Relaxed point defects in GeSe (R-3m)

Each is one defect in a periodic cell, named by the atoms that it adds and removes. Nearby atoms may have rearranged, and its site needn't be the most stable one. Unless it was free, the lattice is the bulk crystal's, which may come from another functional.

One Se vacancy (Ge32Se31), relaxed in r2SCAN+D4:
63
Lattice="7.5037 -4.3322 -7.8893 0 8.6645 -7.8893 0 0 23.6679" pbc="T T T"
Se 5.63 3.251 -9.461
Se 5.644 1.115 -6.197
Se 3.788 4.331 -6.197
Ge 5.631 -3.251 -4.87
Ge 3.744 0.006 -4.887
Ge 1.877 3.24 -4.887
Ge 5.723 3.304 -4.909
Ge 0 6.502 -4.87
Ge 3.874 2.237 -3.003
Ge 5.624 -1.088 -2.909
Ge 1.87 5.414 -2.909
Se 3.731 -2.154 -1.579
Se 1.887 1.089 -1.642
Se 5.612 1.083 -1.559
Se 0 4.309 -1.579
Se 3.744 4.319 -1.559
Se 1.879 -1.085 1.684
Se 5.647 -1.114 1.692
Se 0 2.17 1.684
Se 3.749 2.164 1.68
Se 1.859 5.448 1.692
Ge 3.773 -2.178 3.027
Ge 1.873 1.081 3.019
Ge 5.636 1.087 3.002
Ge 3.759 4.338 3.002
Ge 0 4.356 3.027
Ge 5.606 -3.237 5.029
Ge 0 0 4.972
Ge 3.75 0.006 4.98
Ge 1.88 3.245 4.98
Ge 5.647 3.26 4.957
Ge 0 6.473 5.029
Se 1.873 -1.081 6.318
Se 5.635 -1.069 6.33
Se 0 2.163 6.318
Se 3.772 2.178 6.31
Se 1.892 5.415 6.33
Se 5.628 -3.249 9.546
Se 0 6.498 9.546
Se 3.715 -0.002 9.581
Se 1.856 3.219 9.581
Se 5.624 3.247 9.574
Ge 5.627 -1.092 10.891
Ge 1.781 -1.028 10.869
Ge 0 2.057 10.869
Ge 3.731 2.154 10.916
Ge 1.867 5.419 10.891
Ge 3.63 -2.096 12.776
Ge 0 4.191 12.776
Ge 1.898 1.096 12.918
Ge 5.634 1.082 12.87
Ge 3.754 4.338 12.87
Se 5.617 -3.243 14.137
Se 0 6.486 14.137
Se 0 0 14.234
Se 3.76 -0.014 14.219
Se 1.868 3.263 14.219
Se 1.876 1.083 17.435
Se 3.755 -2.168 17.459
Se 0 4.336 17.459
Ge 0 0 18.772
Ge 1.856 -1.072 20.735
Ge 0 2.144 20.735
